Relaxed surfaces of Y5Ce3O13 (R-3)

Miller indices refer to the conventional cell with roughly a = 15.3 Å, c = 9.3 Å. A slab's termination, or an adsorbate's site, needn't be the most stable one. Unless it was free, the lattice is the bulk crystal's, which may come from another functional.

A (40-41) slab (24 Ce, 104 O and 40 Y atoms, net moment 8 μB), relaxed in r2SCAN:
168
Lattice="15.1975 0 0 7.5238 13.2044 0 0 0 27.1124" pbc="T T F"
O 21.186 12.367 7.781
O 15.27 2.239 7.932
O 17.077 5.483 7.94
O 13.359 5.458 8.04
O 15.182 8.558 8.034
O 11.357 2.334 8.168
O 18.893 8.723 8.223
O 16.888 12.148 8.187
O 3.612 2.071 8.33
O 7.724 2.134 8.438
O 9.532 12.426 8.447
O 13.149 12.39 8.435
O 9.516 5.148 8.467
Ce 13.289 1.191 8.581
Ce 15.087 10.859 8.649
Y 15.193 4.377 8.691
Y 9.686 1.025 8.767
Y 5.681 1.368 8.842
Y 3.443 4.294 8.91
Y 11.59 4.445 8.944
Ce 17.118 7.592 8.874
Y 11.298 11.148 8.919
Ce 7.534 11.332 8.916
Y 7.583 4.302 8.961
Ce 13.475 7.477 8.964
O 9.54 9.624 9.034
Y 18.782 10.929 8.99
Ce 1.699 1.285 9.065
Y 9.408 7.371 9.095
O 7.251 6.648 9.328
Y 5.399 7.875 9.349
O 12.982 9.73 9.327
O 5.49 3.639 9.616
O 11.43 6.757 9.618
O 16.911 9.859 9.626
O 5.776 10.062 9.564
O 19.167 13.18 9.676
O 3.851 6.326 9.814
O 14.896 0.232 9.874
O 13.531 3.203 9.899
O 15.299 6.345 9.867
O 16.955 3.46 10.013
O 9.352 1.108 10.933
O 15.021 11.246 10.881
O 5.752 0.988 11.022
O 7.776 4.19 11.097
O 13.411 7.756 11.137
O 11.214 11.309 11.11
O 11.271 4.332 11.163
O 9.277 7.736 11.243
O 18.846 10.857 11.273
O 2.049 0.792 11.36
O 17.201 7.89 11.43
O 7.772 11.024 11.363
O 5.547 8.011 11.535
Ce 13.203 9.988 11.711
Y 9.626 9.839 11.794
Y 18.711 13.121 11.831
Ce 7.508 6.432 11.891
Y 20.897 10.26 11.886
Y 7.612 -0.001 11.978
Ce 5.837 3.169 12.036
Y 11.399 6.574 11.954
Ce 16.852 10.046 11.958
Y 0.007 0.003 12.054
Y 13.134 3.377 12.107
Y 18.915 6.623 12.052
Ce 15.285 6.747 12.088
Y 4.04 0.105 12.209
Y 1.85 3.057 12.225
Ce 9.58 3.237 12.167
O 17.159 5.288 12.539
O 15.009 2.206 12.626
O 5.516 5.363 12.568
O 13.443 5.51 12.607
O 11.501 8.873 12.728
O 20.679 12.421 12.738
O 11.512 1.941 12.786
O 3.861 2.333 12.765
O 9.406 5.48 12.771
O 14.939 9.06 12.854
O 7.688 1.987 13.01
O 16.929 12.224 12.985
O 13.442 12.088 13.106
O 9.279 9.949 14.007
O 7.51 6.845 14.102
O 5.792 9.812 14.128
O 5.792 3.352 14.342
O 11.337 6.499 14.347
O 18.883 6.891 14.327
O 7.782 12.977 14.259
O 17.24 9.616 14.374
O 11.22 13.163 14.385
O 16.952 3.322 14.506
O 9.681 3.469 14.545
O 15.386 6.626 14.486
O 13.236 3.544 14.573
Ce 5.618 5.595 14.945
Y 13.347 5.775 14.888
Y 11.157 8.727 14.903
Ce 15.11 2.085 15.025
Y 17.261 5.455 15.005
Y 11.48 2.209 15.06
Ce 9.361 5.663 15.076
Y 7.586 8.833 15.135
Y 15.191 8.829 15.058
Y 3.799 2.258 15.159
Ce 7.69 2.4 15.221
Y 17.022 11.777 15.227
Ce 21.067 11.99 15.154
Y 19.208 8.916 15.281
Y 13.095 12.197 15.318
Ce 9.518 12.049 15.402
O 9.651 0.821 15.578
O 13.194 0.942 15.682
O 14.949 11.012 15.749
O 13.148 8.04 15.753
O 19.073 11.179 15.839
O 5.92 1.096 15.87
O 3.926 4.5 15.949
O 1.787 1.076 15.975
O 7.421 4.642 16.016
O 11.507 10.727 16.002
O 9.446 7.844 16.091
O 5.845 7.724 16.179
O 7.7 10.79 16.231
O 13.44 5.372 17.099
O 15.096 2.487 17.246
O 16.864 5.629 17.213
O 15.499 8.6 17.238
O 11.346 2.506 17.299
O 18.752 8.856 17.436
O 3.767 2.075 17.495
O 9.707 5.193 17.496
O 16.945 11.975 17.549
O 21.008 12.177 17.486
Y 9.798 0.957 17.764
O 7.946 2.184 17.784
O 9.74 12.307 17.786
Y 5.79 1.461 18.018
Ce 13.498 7.547 18.048
Ce 1.723 1.355 18.148
Y 19.137 11.108 18.122
O 13.181 12.412 18.079
Ce 13.277 1.24 18.239
Y 3.608 4.387 18.168
Y 7.614 4.53 18.152
Y 11.754 4.538 18.203
Ce 15.187 10.705 18.196
Y 11.423 10.889 18.193
Y 9.516 7.464 18.27
Y 5.511 7.807 18.345
Y 15.202 4.455 18.422
Ce 17.106 7.641 18.531
Ce 7.634 11.178 18.463
O 5.681 3.684 18.646
O 7.473 6.698 18.675
O 9.573 9.647 18.678
O 13.189 9.611 18.666
O 11.586 6.761 18.782
O 11.502 0.109 18.889
O 3.841 6.498 18.945
O 5.833 9.889 18.926
O 15.213 0.274 19.078
O 17.036 3.374 19.072
O 13.318 3.349 19.173
O 15.125 6.593 19.181
O 16.733 9.669 19.332

A (0001) slab (24 Ce, 104 O and 40 Y atoms, net moment 8 μB), relaxed in r2SCAN:
168
Lattice="15.2723 0 0 7.6361 13.2262 0 0 0 26.7067" pbc="T T F"
O 15.252 2.078 7.911
O 9.446 12.205 7.911
O 21.119 12.17 7.911
O 15.272 8.817 7.952
O 11.225 2.039 8.099
O 7.878 2.093 8.072
O 3.789 2.486 8.099
O 5.51 5.357 8.072
O 9.521 5.776 8.072
O 7.894 8.702 8.099
O 17.286 5.366 8.223
O 11.276 8.799 8.223
O 17.254 12.287 8.223
Y 3.536 0.201 8.58
Y 13.33 2.962 8.58
Ce 5.843 3.162 8.607
Ce 9.613 3.479 8.607
Ce 7.453 6.585 8.607
Y 6.042 10.063 8.58
Y 0 0 8.823
Y 16.918 3.214 8.787
Ce 15.556 6.638 8.799
Ce 13.243 9.662 8.799
Y 9.597 10.194 8.787
Ce 17.018 10.153 8.799
Y 19.302 13.044 8.787
Y 7.759 0.051 8.924
Y 3.801 6.481 8.924
Y 11.349 6.693 8.924
O 5.657 0.796 9.403
O 7.636 4.409 9.359
O 11.754 4.501 9.403
O 13.453 7.364 9.369
O 5.497 7.929 9.403
O 17.441 7.968 9.369
O 14.923 11.12 9.369
O 14.875 4.34 9.495
O 19.349 10.712 9.495
O 11.593 11.4 9.495
O 2.016 1.106 9.731
O 13.307 1.193 9.731
O 7.586 10.927 9.731
O 9.541 3.231 10.829
O 5.663 3.348 10.829
O 7.704 6.648 10.829
O 8.024 0.057 11.055
O 17.269 3.555 11.109
O 3.674 6.248 11.055
O 15.603 6.525 11.095
O 11.21 6.921 11.055
O 9.716 9.72 11.109
O 13.122 9.677 11.095
O 17.092 10.25 11.095
O 18.832 13.178 11.109
O 0 0 11.182
Y 5.932 1.182 11.614
Y 11.283 4.547 11.614
Y 5.693 7.498 11.614
Y 7.636 4.409 11.759
Y 15.268 4.403 11.751
Ce 13.508 7.531 11.761
Ce 17.268 7.933 11.761
Y 11.451 11.028 11.751
Ce 15.04 10.988 11.761
Y 19.098 11.021 11.751
Ce 13.242 0.882 11.899
Ce 1.779 1.317 11.899
Ce 7.887 11.027 11.899
Y 9.643 1.35 11.998
Y 3.984 4.2 11.998
Y 9.282 7.675 11.998
O 15.272 8.817 12.443
O 14.93 2.309 12.457
O 13.266 5.275 12.486
O 19.343 8.852 12.486
O 21.08 11.775 12.457
O 13.207 12.326 12.486
O 9.807 12.368 12.457
O 4.07 1.934 12.647
O 11.563 2.557 12.647
O 7.276 8.735 12.647
O 7.575 2.216 12.697
O 9.565 5.452 12.697
O 5.768 5.558 12.697
O 17.14 7.669 14.01
O 13.343 7.774 14.01
O 15.333 11.01 14.01
O 15.632 4.491 14.06
O 11.346 10.669 14.06
O 18.839 11.292 14.06
O 9.701 0.9 14.221
O 3.565 4.375 14.221
O 9.642 7.952 14.221
O 13.102 0.858 14.25
O 1.828 1.451 14.25
O 7.636 4.409 14.264
O 7.978 10.918 14.25
Y 13.627 5.551 14.709
Y 18.924 9.026 14.709
Y 13.266 11.876 14.709
Ce 15.022 2.199 14.808
Ce 21.129 11.91 14.808
Ce 9.666 12.344 14.808
Ce 7.868 2.238 14.946
Ce 5.64 5.293 14.946
Ce 9.4 5.695 14.946
Y 15.272 8.817 14.948
Y 3.811 2.205 14.956
Y 11.457 2.198 14.956
Y 7.64 8.824 14.956
Y 17.215 5.728 15.093
Y 11.626 8.679 15.093
Y 16.976 12.045 15.093
O 0 0 15.525
O 4.077 0.048 15.598
O 5.816 2.976 15.611
O 9.787 3.549 15.611
O 13.192 3.506 15.598
O 7.306 6.701 15.611
O 5.639 9.672 15.598
O 11.698 6.305 15.652
O 19.235 6.978 15.652
O 14.884 13.169 15.652
O 15.205 6.579 15.878
O 17.245 9.879 15.878
O 13.367 9.995 15.878
O 15.323 2.299 16.976
O 9.602 12.033 16.976
O 20.892 12.121 16.976
O 11.316 1.826 17.212
O 3.56 2.514 17.212
O 8.033 8.887 17.212
O 7.985 2.106 17.338
O 5.467 5.258 17.338
O 17.411 5.297 17.304
O 9.456 5.863 17.338
O 11.154 8.725 17.304
O 15.272 8.817 17.348
O 17.251 12.43 17.304
Y 11.56 6.533 17.783
Y 19.107 6.745 17.783
Y 15.15 13.175 17.783
Y 0 0 17.884
Y 3.606 0.182 17.919
Y 13.311 3.032 17.919
Ce 5.89 3.074 17.908
Ce 9.665 3.564 17.908
Ce 7.353 6.588 17.908
Y 5.991 10.012 17.919
Y 16.867 3.163 18.126
Ce 15.455 6.641 18.1
Ce 13.296 9.747 18.1
Ce 17.066 10.064 18.1
Y 9.578 10.264 18.126
Y 19.372 13.026 18.126
O 5.654 0.939 18.484
O 11.632 4.427 18.484
O 5.622 7.86 18.484
O 15.014 4.525 18.608
O 13.387 7.45 18.635
O 17.399 7.869 18.635
O 19.119 10.741 18.608
O 15.031 11.133 18.635
O 11.683 11.187 18.608
O 13.463 1.021 18.796
O 1.789 1.057 18.796
O 7.636 4.409 18.755
O 7.657 11.149 18.796
